Relaxed structures from a DFT study of these cases:
- tetrakis(dimethylamido)hafnium adsorbed on a full inhibitor layer of thiophene (bound by thiophene → C4H4S*; 2.5 per nm²) on bare Ru(0001)
- the reaction Hf(NMe2)4 → C8H23HfN4* + H* (by C-H scission; Hf(NMe2)4 = tetrakis(dimethylamido)hafnium) at a full inhibitor layer of thiophene (bound by thiophene → C4H4S*; 2.5 per nm²) on bare Ru(0001)
- the reaction Hf(NMe2)4 → Hf(NMe2)3* + NMe2* (Hf(NMe2)4 = tetrakis(dimethylamido)hafnium) at a full inhibitor layer of thiophene (bound by thiophene → C4H4S*; 2.5 per nm²) on bare Ru(0001)
- tetrakis(dimethylamido)hafnium adsorbed on a full inhibitor layer of thiophene (bound by thiophene → C4H4S*; 2.5 per nm²), less one molecule per cell, on bare Ru(0001)
- the reaction Hf(NMe2)4 → C8H23HfN4* + H* (by C-H scission; Hf(NMe2)4 = tetrakis(dimethylamido)hafnium) at a full inhibitor layer of thiophene (bound by thiophene → C4H4S*; 2.5 per nm²), less one molecule per cell, on bare Ru(0001)

They can include metastable forms and reference structures, such as a clean host or a free molecule. Learned potentials proposed many of the starting structures, and made any amorphous part.

A slab (C24H40HfN4Ru100S4), relaxed in r2SCAN+rVV10 with the first 50 atoms held:
173
Lattice="13.485 0 0 -6.7425 11.6784 0 0 0 27.5" pbc="T T F"
Ru 0 1.557 6
Ru 2.697 1.557 6
Ru 5.394 1.557 6
Ru 8.091 1.557 6
Ru 10.788 1.557 6
Ru -1.349 3.893 6
Ru 1.348 3.893 6
Ru 4.045 3.893 6
Ru 6.742 3.893 6
Ru 9.439 3.893 6
Ru -2.697 6.229 6
Ru 0 6.229 6
Ru 2.697 6.229 6
Ru 5.394 6.229 6
Ru 8.091 6.229 6
Ru -4.046 8.564 6
Ru -1.349 8.564 6
Ru 1.348 8.564 6
Ru 4.045 8.564 6
Ru 6.742 8.564 6
Ru -5.394 10.9 6
Ru -2.697 10.9 6
Ru 0 10.9 6
Ru 2.697 10.9 6
Ru 5.394 10.9 6
Ru 1.348 0.779 8.126
Ru 4.045 0.779 8.126
Ru 6.742 0.779 8.126
Ru 9.439 0.779 8.126
Ru 12.136 0.779 8.126
Ru 0 3.114 8.126
Ru 2.697 3.114 8.126
Ru 5.394 3.114 8.126
Ru 8.091 3.114 8.126
Ru 10.788 3.114 8.126
Ru -1.349 5.45 8.126
Ru 1.348 5.45 8.126
Ru 4.045 5.45 8.126
Ru 6.742 5.45 8.126
Ru 9.439 5.45 8.126
Ru -2.697 7.786 8.126
Ru 0 7.786 8.126
Ru 2.697 7.786 8.126
Ru 5.394 7.786 8.126
Ru 8.091 7.786 8.126
Ru -4.046 10.121 8.126
Ru -1.349 10.121 8.126
Ru 1.348 10.121 8.126
Ru 4.045 10.121 8.126
Ru 6.742 10.121 8.126
Ru 5.395 1.545 10.236
Ru 2.698 1.569 10.203
Ru 8.092 1.551 10.229
Ru -1.353 3.904 10.213
Ru 4.033 3.878 10.241
Ru 6.739 3.893 10.244
Ru -0.011 6.217 10.246
Ru 2.695 6.216 10.239
Ru 5.4 6.236 10.224
Ru 8.088 6.248 10.213
Ru 1.355 8.577 10.24
Ru 4.056 8.598 10.249
Ru -5.389 10.91 10.245
Ru -2.681 10.897 10.227
Ru 0.001 10.895 10.225
Ru 5.369 10.907 10.229
Ru 10.786 1.548 10.25
Ru 0 1.573 10.261
Ru 1.352 3.872 10.281
Ru 9.435 3.908 10.252
Ru -2.698 6.221 10.284
Ru -4.059 8.551 10.251
Ru -1.353 8.559 10.254
Ru 6.735 8.56 10.268
Ru 2.716 10.877 10.253
Ru 4.108 0.709 12.333
Ru 1.367 0.785 12.3
Ru 6.764 0.771 12.27
Ru 9.442 0.812 12.319
Ru 12.154 0.797 12.326
Ru 5.484 3.082 12.333
Ru 8.104 3.077 12.258
Ru 10.749 3.104 12.293
Ru 1.382 5.44 12.327
Ru 4.069 5.435 12.291
Ru 6.711 5.451 12.281
Ru 0.006 7.797 12.311
Ru 2.688 7.762 12.253
Ru 5.311 7.777 12.331
Ru -4.04 10.107 12.287
Ru -1.303 10.124 12.272
Ru 1.301 10.132 12.34
Ru 6.735 10.174 12.281
Ru -0.007 3.074 12.397
Ru 9.417 5.436 12.381
Ru -2.691 7.807 12.359
Ru 2.749 3.149 12.524
Ru -1.333 5.518 12.474
Ru 8.062 7.875 12.466
Ru 4.099 10.037 12.778
C -1.448 3.921 13.716
C 7.965 6.272 13.699
C 2.773 1.528 13.757
C 5.435 11.107 13.892
H 11.001 3.475 14.08
H 6.926 5.805 14.059
H 6.421 10.574 14.147
H 1.795 1.034 14.156
H 2.507 7.807 14.191
N 4.614 8.42 14.199
S 3.842 4.298 14.314
S -0.332 6.67 14.296
S -4.557 9.095 14.296
S 2.361 10.709 14.275
C 9.476 0.846 14.484
C 3.933 1.079 14.468
C 5.141 1.856 14.521
C 5.275 3.271 14.457
C 1.047 5.571 14.475
C -3.137 8.037 14.519
C -0.394 3.475 14.563
C 9.02 5.859 14.563
C 0.798 4.195 14.734
C -3.326 6.657 14.787
C 3.434 7.833 14.817
C 11.934 0.392 14.9
H 6.015 1.32 14.897
H 8.613 1.401 14.872
H 6.135 3.715 14.948
H 1.88 5.981 15.033
H -2.308 8.511 15.038
H 6.554 8.836 14.974
H 3.894 0.17 15.062
H -0.516 2.57 15.144
H 8.924 4.944 15.145
H 3.653 6.818 15.158
H -0.086 9.952 15.183
C 10.709 0.996 15.257
H 1.591 3.666 15.25
H -2.514 6.169 15.314
C 5.567 8.548 15.309
H 12.791 0.649 15.522
H 3.11 8.441 15.675
H 5.662 7.569 15.797
H 10.78 1.895 15.871
H 5.187 9.266 16.048
C -0.315 9.932 16.251
H -1.259 10.481 16.412
H -0.502 8.885 16.535
Hf 2.548 11.443 16.833
N 0.757 10.504 17.031
H 7.565 3.103 17.082
H 6.805 1.508 17.243
N 8.846 1.545 17.734
C 7.546 2.178 17.685
H 12.137 0.203 17.839
H 9.95 3.353 17.813
H 6.001 10.231 17.992
N 3.892 10.411 17.961
H 4.4 8.382 18.252
H 2.666 8.737 18.299
C 5.203 10.917 18.315
H 10.8 1.922 18.42
C 9.822 2.406 18.364
C 0.425 10.471 18.451
C 3.65 9.12 18.575
H 7.192 2.46 18.688
H -0.486 11.048 18.667
H 0.262 9.441 18.8
H 1.23 10.9 19.061
H 9.528 2.669 19.391
H 5.305 11.051 19.402
H 3.701 9.176 19.672

A slab (C20H36HfN4Ru100S3), relaxed in r2SCAN+rVV10 with the first 50 atoms held:
164
Lattice="13.485 0 0 -6.7425 11.6784 0 0 0 27.5" pbc="T T F"
Ru 0 1.557 6
Ru 2.697 1.557 6
Ru 5.394 1.557 6
Ru 8.091 1.557 6
Ru 10.788 1.557 6
Ru -1.349 3.893 6
Ru 1.348 3.893 6
Ru 4.045 3.893 6
Ru 6.742 3.893 6
Ru 9.439 3.893 6
Ru -2.697 6.229 6
Ru 0 6.229 6
Ru 2.697 6.229 6
Ru 5.394 6.229 6
Ru 8.091 6.229 6
Ru -4.046 8.564 6
Ru -1.349 8.564 6
Ru 1.348 8.564 6
Ru 4.045 8.564 6
Ru 6.742 8.564 6
Ru -5.394 10.9 6
Ru -2.697 10.9 6
Ru 0 10.9 6
Ru 2.697 10.9 6
Ru 5.394 10.9 6
Ru 1.348 0.779 8.126
Ru 4.045 0.779 8.126
Ru 6.742 0.779 8.126
Ru 9.439 0.779 8.126
Ru 12.136 0.779 8.126
Ru 0 3.114 8.126
Ru 2.697 3.114 8.126
Ru 5.394 3.114 8.126
Ru 8.091 3.114 8.126
Ru 10.788 3.114 8.126
Ru -1.349 5.45 8.126
Ru 1.348 5.45 8.126
Ru 4.045 5.45 8.126
Ru 6.742 5.45 8.126
Ru 9.439 5.45 8.126
Ru -2.697 7.786 8.126
Ru 0 7.786 8.126
Ru 2.697 7.786 8.126
Ru 5.394 7.786 8.126
Ru 8.091 7.786 8.126
Ru -4.046 10.121 8.126
Ru -1.349 10.121 8.126
Ru 1.348 10.121 8.126
Ru 4.045 10.121 8.126
Ru 6.742 10.121 8.126
Ru 0.003 1.572 10.248
Ru 2.7 1.579 10.206
Ru 5.396 1.558 10.246
Ru 10.794 1.553 10.243
Ru -1.348 3.896 10.243
Ru 4.035 3.879 10.25
Ru 9.44 3.886 10.242
Ru -2.692 6.23 10.241
Ru 5.403 6.231 10.243
Ru 8.09 6.244 10.206
Ru -2.687 10.897 10.231
Ru -0.004 10.899 10.232
Ru 5.381 10.896 10.206
Ru 8.096 1.55 10.251
Ru 1.363 3.899 10.281
Ru 6.737 3.898 10.267
Ru 0.007 6.22 10.252
Ru 2.692 6.224 10.25
Ru -4.053 8.54 10.256
Ru -1.36 8.566 10.267
Ru 1.357 8.566 10.251
Ru 4.042 8.577 10.254
Ru 6.746 8.557 10.27
Ru -5.399 10.903 10.257
Ru 2.713 10.893 10.257
Ru 4.103 0.724 12.327
Ru 1.355 0.783 12.305
Ru 6.757 0.768 12.279
Ru 12.157 0.849 12.329
Ru -0.039 3.135 12.286
Ru 8.104 3.089 12.274
Ru 10.798 3.14 12.284
Ru -1.347 5.408 12.268
Ru 9.481 5.41 12.33
Ru 4.052 5.475 12.307
Ru 6.747 5.453 12.312
Ru -0.003 7.789 12.288
Ru 2.728 7.781 12.275
Ru 5.356 7.764 12.294
Ru -4.054 10.098 12.288
Ru -1.313 10.136 12.281
Ru 1.337 10.112 12.325
Ru 6.731 10.148 12.299
Ru 9.412 0.845 12.434
Ru 5.491 3.086 12.408
Ru 1.32 5.497 12.409
Ru -2.65 7.789 12.43
Ru 2.679 3.167 12.506
Ru 8.069 7.865 12.498
Ru 4.009 10.076 12.51
C 2.73 1.54 13.73
C 8.142 6.25 13.739
C 5.343 10.981 13.771
H 1.766 0.997 14.133
H -0.407 7.28 14.12
H 7.202 5.714 14.158
H 6.271 10.456 14.193
S 3.628 4.347 14.274
S -4.618 9.13 14.326
S 2.523 10.164 14.323
C 3.901 1.136 14.449
C 9.238 0.262 14.496
C 11.786 0.522 14.456
C 10.43 1.036 14.536
C 5.106 3.404 14.509
C 9.329 5.912 14.459
H 5.083 7.04 14.525
C -3.08 8.244 14.492
C 5.063 1.985 14.551
C -3.036 6.825 14.553
H -0.757 4.747 14.741
N 1.098 5.82 14.67
H 1.153 7.941 14.793
C 0.447 7.111 14.857
H 8.362 0.64 15.015
H 5.946 1.506 14.97
H 10.337 2.03 14.972
H 0.685 3.781 15.015
H 5.899 3.913 15.048
H -2.153 6.401 15.021
H -2.298 8.801 15.004
H 3.881 0.243 15.069
H 12.523 0.972 15.119
H 9.341 5.05 15.123
C 0.239 4.759 15.217
H 5.239 8.642 15.296
C 5.256 7.558 15.482
H -0.074 7.181 15.82
H 6.273 7.298 15.815
H 2.139 2.767 16.285
H 0.083 4.878 16.305
Hf 2.699 5.861 16.292
N 4.258 7.173 16.459
H 1.888 8.711 17.008
H 3.517 2.185 17.216
C 2.661 2.877 17.238
N 3.092 4.24 17.449
H 0.238 8.47 17.61
H 4.533 8.955 17.563
N 1.5 6.759 17.708
C 4.547 7.864 17.707
C 1.294 8.194 17.766
H 1.987 2.535 18.039
H 5.548 7.6 18.08
H 3.817 7.614 18.476
H -0.358 6.249 18.595
H 4.73 3.716 18.676
C 3.84 4.362 18.683
H 0.922 5.023 18.732
C 0.726 6.097 18.735
H 1.583 8.595 18.749
H 4.174 5.388 18.84
H 3.232 4.07 19.554
H 0.97 6.486 19.736

A slab (C20H36HfN4Ru100S3), relaxed in r2SCAN+rVV10 with the first 50 atoms held:
164
Lattice="13.485 0 0 -6.7425 11.6784 0 0 0 27.5" pbc="T T F"
Ru 0 1.557 6
Ru 2.697 1.557 6
Ru 5.394 1.557 6
Ru 8.091 1.557 6
Ru 10.788 1.557 6
Ru -1.349 3.893 6
Ru 1.348 3.893 6
Ru 4.045 3.893 6
Ru 6.742 3.893 6
Ru 9.439 3.893 6
Ru -2.697 6.229 6
Ru 0 6.229 6
Ru 2.697 6.229 6
Ru 5.394 6.229 6
Ru 8.091 6.229 6
Ru -4.046 8.564 6
Ru -1.349 8.564 6
Ru 1.348 8.564 6
Ru 4.045 8.564 6
Ru 6.742 8.564 6
Ru -5.394 10.9 6
Ru -2.697 10.9 6
Ru 0 10.9 6
Ru 2.697 10.9 6
Ru 5.394 10.9 6
Ru 1.348 0.779 8.126
Ru 4.045 0.779 8.126
Ru 6.742 0.779 8.126
Ru 9.439 0.779 8.126
Ru 12.136 0.779 8.126
Ru 0 3.114 8.126
Ru 2.697 3.114 8.126
Ru 5.394 3.114 8.126
Ru 8.091 3.114 8.126
Ru 10.788 3.114 8.126
Ru -1.349 5.45 8.126
Ru 1.348 5.45 8.126
Ru 4.045 5.45 8.126
Ru 6.742 5.45 8.126
Ru 9.439 5.45 8.126
Ru -2.697 7.786 8.126
Ru 0 7.786 8.126
Ru 2.697 7.786 8.126
Ru 5.394 7.786 8.126
Ru 8.091 7.786 8.126
Ru -4.046 10.121 8.126
Ru -1.349 10.121 8.126
Ru 1.348 10.121 8.126
Ru 4.045 10.121 8.126
Ru 6.742 10.121 8.126
Ru 0.002 1.572 10.247
Ru 2.699 1.576 10.203
Ru 5.395 1.558 10.244
Ru 8.095 1.55 10.248
Ru 10.798 1.555 10.241
Ru -1.346 3.898 10.244
Ru 4.034 3.88 10.248
Ru 9.44 3.887 10.241
Ru -2.691 6.229 10.242
Ru 5.403 6.232 10.248
Ru 8.09 6.243 10.207
Ru 1.357 8.564 10.25
Ru -2.687 10.896 10.23
Ru -0.006 10.899 10.228
Ru 5.379 10.895 10.207
Ru 1.361 3.9 10.281
Ru 6.737 3.902 10.268
Ru 0.007 6.221 10.255
Ru 2.693 6.221 10.253
Ru -4.052 8.539 10.256
Ru -1.359 8.565 10.268
Ru 4.044 8.579 10.258
Ru 6.745 8.556 10.271
Ru -5.402 10.901 10.257
Ru 2.712 10.893 10.254
Ru 4.104 0.72 12.324
Ru 1.352 0.778 12.304
Ru 6.755 0.77 12.276
Ru 12.159 0.847 12.331
Ru -0.038 3.136 12.287
Ru 8.102 3.092 12.271
Ru 10.8 3.141 12.284
Ru -1.343 5.41 12.273
Ru 9.485 5.409 12.33
Ru 4.05 5.475 12.316
Ru 6.747 5.457 12.32
Ru 0 7.79 12.29
Ru 2.725 7.783 12.273
Ru 5.359 7.762 12.302
Ru -4.056 10.097 12.286
Ru -1.314 10.134 12.28
Ru 1.33 10.119 12.321
Ru 6.728 10.145 12.3
Ru 9.414 0.853 12.413
Ru 5.492 3.085 12.397
Ru 1.325 5.499 12.417
Ru -2.646 7.788 12.434
Ru 2.675 3.152 12.498
Ru 8.073 7.866 12.498
Ru 4.001 10.082 12.517
C 2.728 1.526 13.725
C 8.155 6.25 13.739
C 5.338 10.974 13.778
H 1.761 0.985 14.126
H 7.212 5.714 14.16
H -0.338 7.34 14.172
H 6.258 10.436 14.201
S 3.613 4.31 14.255
S -4.618 9.134 14.327
S 2.492 10.237 14.316
C 3.897 1.116 14.447
C 9.246 0.33 14.487
C 11.801 0.524 14.458
C 10.46 1.07 14.527
C 5.099 3.382 14.5
C 9.345 5.917 14.458
C -3.076 8.255 14.493
C 5.056 1.964 14.558
C -3.023 6.836 14.551
H -0.739 4.799 14.716
N 1.132 5.846 14.714
H 5.454 7.52 14.653
H 1.247 7.965 14.803
H 10.389 2.072 14.947
C 0.52 7.157 14.898
H 8.379 0.737 15.001
H 5.94 1.487 14.978
H 5.885 3.901 15.038
H -2.137 6.418 15.019
H 3.795 8.008 15.014
H -2.296 8.816 15.004
H 3.875 0.217 15.058
H 12.547 0.968 15.114
H 0.666 3.824 15.104
H 9.363 5.055 15.123
C 0.228 4.817 15.247
C 4.738 7.722 15.493
H 0.028 7.262 15.875
H 5.113 8.611 16.023
H 2.194 2.57 16.152
H 0.01 4.972 16.319
Hf 2.733 5.713 16.34
N 4.567 6.587 16.35
H 6.608 6.052 16.398
C 5.765 6.242 17.079
H 2.734 8.662 17.149
C 2.481 2.686 17.198
H 3.323 2.002 17.381
N 2.841 4.055 17.49
H 1.011 8.89 17.463
H 5.605 5.343 17.677
N 1.715 6.899 17.686
H 1.642 2.346 17.826
H 6.076 7.054 17.752
C 1.907 8.331 17.781
H -0.33 6.891 18.268
H 0.555 5.378 18.552
C 0.648 6.467 18.559
H 2.129 8.638 18.814
C 3.263 4.207 18.871
H 4.163 3.612 19.083
H 3.485 5.253 19.097
H 2.479 3.876 19.568
H 0.829 6.782 19.598

A slab (C20H36HfN4Ru100S3), relaxed in r2SCAN+rVV10 with the first 50 atoms held:
164
Lattice="13.485 0 0 -6.7425 11.6784 0 0 0 27.5" pbc="T T F"
Ru 0 1.557 6
Ru 2.697 1.557 6
Ru 5.394 1.557 6
Ru 8.091 1.557 6
Ru 10.788 1.557 6
Ru -1.349 3.893 6
Ru 1.348 3.893 6
Ru 4.045 3.893 6
Ru 6.742 3.893 6
Ru 9.439 3.893 6
Ru -2.697 6.229 6
Ru 0 6.229 6
Ru 2.697 6.229 6
Ru 5.394 6.229 6
Ru 8.091 6.229 6
Ru -4.046 8.564 6
Ru -1.349 8.564 6
Ru 1.348 8.564 6
Ru 4.045 8.564 6
Ru 6.742 8.564 6
Ru -5.394 10.9 6
Ru -2.697 10.9 6
Ru 0 10.9 6
Ru 2.697 10.9 6
Ru 5.394 10.9 6
Ru 1.348 0.779 8.126
Ru 4.045 0.779 8.126
Ru 6.742 0.779 8.126
Ru 9.439 0.779 8.126
Ru 12.136 0.779 8.126
Ru 0 3.114 8.126
Ru 2.697 3.114 8.126
Ru 5.394 3.114 8.126
Ru 8.091 3.114 8.126
Ru 10.788 3.114 8.126
Ru -1.349 5.45 8.126
Ru 1.348 5.45 8.126
Ru 4.045 5.45 8.126
Ru 6.742 5.45 8.126
Ru 9.439 5.45 8.126
Ru -2.697 7.786 8.126
Ru 0 7.786 8.126
Ru 2.697 7.786 8.126
Ru 5.394 7.786 8.126
Ru 8.091 7.786 8.126
Ru -4.046 10.121 8.126
Ru -1.349 10.121 8.126
Ru 1.348 10.121 8.126
Ru 4.045 10.121 8.126
Ru 6.742 10.121 8.126
Ru 0.005 1.57 10.243
Ru 2.703 1.575 10.206
Ru 5.396 1.557 10.246
Ru 8.094 1.552 10.246
Ru 10.796 1.56 10.24
Ru -1.345 3.89 10.234
Ru 4.039 3.881 10.244
Ru 9.442 3.894 10.245
Ru 2.701 6.22 10.239
Ru 5.403 6.236 10.24
Ru 8.096 6.242 10.209
Ru 1.344 8.569 10.238
Ru -2.686 10.896 10.231
Ru -0.009 10.896 10.23
Ru 5.375 10.894 10.206
Ru 1.363 3.884 10.268
Ru 6.74 3.897 10.261
Ru -2.692 6.235 10.257
Ru 0.006 6.237 10.251
Ru -4.047 8.536 10.258
Ru -1.365 8.564 10.258
Ru 4.054 8.581 10.274
Ru 6.741 8.555 10.273
Ru -5.399 10.902 10.257
Ru 2.713 10.893 10.255
Ru 4.108 0.717 12.331
Ru 1.357 0.784 12.302
Ru 6.758 0.764 12.274
Ru 12.157 0.851 12.324
Ru -0.035 3.125 12.28
Ru 8.104 3.093 12.271
Ru 10.804 3.153 12.282
Ru -1.327 5.391 12.282
Ru 1.341 5.432 12.342
Ru 4.067 5.455 12.298
Ru 6.741 5.453 12.307
Ru 2.683 7.783 12.289
Ru 5.359 7.759 12.305
Ru -4.059 10.099 12.285
Ru -1.307 10.126 12.283
Ru 1.335 10.146 12.326
Ru 6.721 10.152 12.295
Ru 9.418 0.859 12.407
Ru 5.49 3.088 12.394
Ru 9.469 5.413 12.352
Ru 0.092 7.789 12.363
Ru 2.682 3.152 12.509
Ru -2.681 7.799 12.522
Ru 8.067 7.874 12.48
Ru 4.006 10.092 12.52
H -1.244 7.06 13.273
C 2.735 1.527 13.735
C 8.104 6.263 13.727
C 5.342 10.99 13.777
H 1.771 0.99 14.136
H 7.154 5.726 14.138
C 1.159 7.304 14.192
H 6.261 10.455 14.199
S 3.652 4.335 14.272
H 2.231 7.695 14.266
S -4.748 9.204 14.318
S 2.511 10.263 14.332
H -0.823 5.193 14.39
C 9.26 0.351 14.49
C 11.81 0.542 14.454
C 3.905 1.123 14.456
C 10.472 1.093 14.522
C 5.07 1.967 14.549
C 5.126 3.386 14.501
N 1.208 5.887 14.508
C 9.268 5.97 14.495
C -3.152 6.932 14.65
H 5.048 7.116 14.554
C -3.214 8.345 14.555
H 10.403 2.099 14.933
H 0.622 7.925 14.925
H 8.394 0.763 15.001
H 5.954 1.483 14.962
H 5.925 3.887 15.038
H 3.886 0.231 15.077
H 12.56 0.987 15.105
C 0.005 5.354 15.121
H -2.271 6.549 15.15
H -2.449 8.92 15.072
H 9.284 5.111 15.164
H 5.181 8.661 15.437
H 0.205 4.355 15.527
C 5.222 7.567 15.546
H 6.247 7.302 15.847
H -0.368 6.005 15.921
H 1.792 2.916 16.081
Hf 2.634 5.86 16.243
N 4.243 7.089 16.499
H 1.926 8.767 16.865
H 3.021 2.13 17.065
C 2.247 2.912 17.076
H 0.202 8.597 17.24
N 2.806 4.206 17.404
N 1.37 6.848 17.536
C 1.217 8.289 17.545
H 4.522 8.781 17.732
H 1.479 2.605 17.804
C 4.518 7.683 17.799
H 5.502 7.375 18.18
H -0.588 6.454 18.254
H 0.598 5.156 18.506
C 0.469 6.24 18.49
H 3.758 7.398 18.528
H 1.383 8.701 18.553
H 4.269 3.45 18.727
C 3.455 4.189 18.696
H 3.884 5.166 18.929
H 2.749 3.932 19.501
H 0.644 6.622 19.507

A slab (C20H36HfN4Ru100S3), relaxed in r2SCAN+rVV10 with the first 50 atoms held:
164
Lattice="13.485 0 0 -6.7425 11.6784 0 0 0 27.5" pbc="T T F"
Ru 0 1.557 6
Ru 2.697 1.557 6
Ru 5.394 1.557 6
Ru 8.091 1.557 6
Ru 10.788 1.557 6
Ru -1.349 3.893 6
Ru 1.348 3.893 6
Ru 4.045 3.893 6
Ru 6.742 3.893 6
Ru 9.439 3.893 6
Ru -2.697 6.229 6
Ru 0 6.229 6
Ru 2.697 6.229 6
Ru 5.394 6.229 6
Ru 8.091 6.229 6
Ru -4.046 8.564 6
Ru -1.349 8.564 6
Ru 1.348 8.564 6
Ru 4.045 8.564 6
Ru 6.742 8.564 6
Ru -5.394 10.9 6
Ru -2.697 10.9 6
Ru 0 10.9 6
Ru 2.697 10.9 6
Ru 5.394 10.9 6
Ru 1.348 0.779 8.126
Ru 4.045 0.779 8.126
Ru 6.742 0.779 8.126
Ru 9.439 0.779 8.126
Ru 12.136 0.779 8.126
Ru 0 3.114 8.126
Ru 2.697 3.114 8.126
Ru 5.394 3.114 8.126
Ru 8.091 3.114 8.126
Ru 10.788 3.114 8.126
Ru -1.349 5.45 8.126
Ru 1.348 5.45 8.126
Ru 4.045 5.45 8.126
Ru 6.742 5.45 8.126
Ru 9.439 5.45 8.126
Ru -2.697 7.786 8.126
Ru 0 7.786 8.126
Ru 2.697 7.786 8.126
Ru 5.394 7.786 8.126
Ru 8.091 7.786 8.126
Ru -4.046 10.121 8.126
Ru -1.349 10.121 8.126
Ru 1.348 10.121 8.126
Ru 4.045 10.121 8.126
Ru 6.742 10.121 8.126
Ru 0.004 1.572 10.247
Ru 2.703 1.576 10.205
Ru 5.398 1.562 10.246
Ru 8.098 1.551 10.249
Ru 10.796 1.554 10.243
Ru -1.348 3.892 10.24
Ru 4.039 3.879 10.249
Ru 9.441 3.884 10.238
Ru -2.688 6.231 10.239
Ru 0.004 6.237 10.246
Ru 2.697 6.229 10.242
Ru 5.407 6.229 10.248
Ru 8.088 6.242 10.204
Ru -2.695 10.903 10.224
Ru -0.009 10.897 10.235
Ru 5.382 10.893 10.205
Ru 1.364 3.893 10.274
Ru 6.737 3.9 10.27
Ru -4.054 8.539 10.256
Ru -1.356 8.57 10.252
Ru 1.344 8.561 10.257
Ru 4.049 8.579 10.263
Ru 6.751 8.557 10.273
Ru -5.402 10.902 10.255
Ru 2.716 10.894 10.256
Ru 4.109 0.725 12.322
Ru 1.358 0.781 12.302
Ru 6.76 0.782 12.277
Ru 12.163 0.848 12.327
Ru -0.037 3.129 12.278
Ru 8.106 3.091 12.272
Ru 10.798 3.142 12.284
Ru -1.349 5.422 12.267
Ru 9.486 5.405 12.321
Ru 4.047 5.474 12.308
Ru 6.754 5.454 12.312
Ru 2.74 7.782 12.276
Ru 5.368 7.765 12.31
Ru -4.049 10.097 12.282
Ru -1.332 10.14 12.287
Ru 1.361 10.133 12.344
Ru 6.737 10.147 12.299
Ru 9.415 0.849 12.418
Ru 5.491 3.089 12.421
Ru 1.325 5.472 12.364
Ru 0.024 7.742 12.396
Ru -2.649 7.775 12.419
Ru 2.682 3.154 12.492
Ru 8.089 7.866 12.496
Ru 4.014 10.083 12.516
H -0.044 9.348 13.329
C 2.735 1.534 13.73
C 8.171 6.249 13.738
C 5.357 10.981 13.773
H 1.774 0.992 14.134
H 7.243 5.702 14.159
H 6.278 10.444 14.197
S 3.578 4.344 14.267
S -4.595 9.13 14.328
S 2.55 10.21 14.328
C 3.909 1.144 14.45
C 9.364 5.911 14.448
C 0.545 7.143 14.4
H 5.404 8.008 14.426
C 9.272 0.304 14.492
C 11.818 0.53 14.454
C 10.472 1.066 14.526
C 5.061 2.01 14.549
C 5.074 3.431 14.513
N 1.098 5.801 14.507
C -3.002 6.83 14.537
C -3.056 8.247 14.486
H -0.767 4.749 14.56
H 1.311 7.887 14.679
H 8.4 0.692 15.013
H 5.949 1.547 14.976
H 10.391 2.066 14.95
H 5.383 6.32 15.003
H -2.109 6.411 14.988
H -2.263 8.808 14.973
H 3.897 0.255 15.076
H 12.562 0.975 15.111
H 0.636 3.845 15.119
H 5.854 3.95 15.062
C 0.182 4.842 15.124
H 9.381 5.051 15.115
H -0.319 7.294 15.055
C 5.322 7.35 15.352
H 6.23 7.578 15.93
Hf 2.659 6.15 16.093
N 4.122 7.599 16.084
H -0.068 5.134 16.157
H 4.447 9.681 16.267
H 2.529 3.011 16.513
H 1.151 8.833 16.573
C 4.228 8.801 16.888
H -0.328 8.199 17.313
H 4.044 2.725 17.376
C 3.115 3.316 17.383
N 3.388 4.735 17.361
C 0.768 8.252 17.414
H 3.302 8.992 17.427
N 1.368 6.932 17.481
H 5.042 8.706 17.623
H 2.554 3.027 18.286
H 0.978 8.821 18.333
H 5.159 4.608 18.508
C 4.191 5.132 18.501
H 4.387 6.205 18.483
H -0.224 6.126 18.618
H 1.312 5.243 18.729
C 0.872 6.237 18.653
H 3.688 4.897 19.452
H 1.104 6.79 19.575
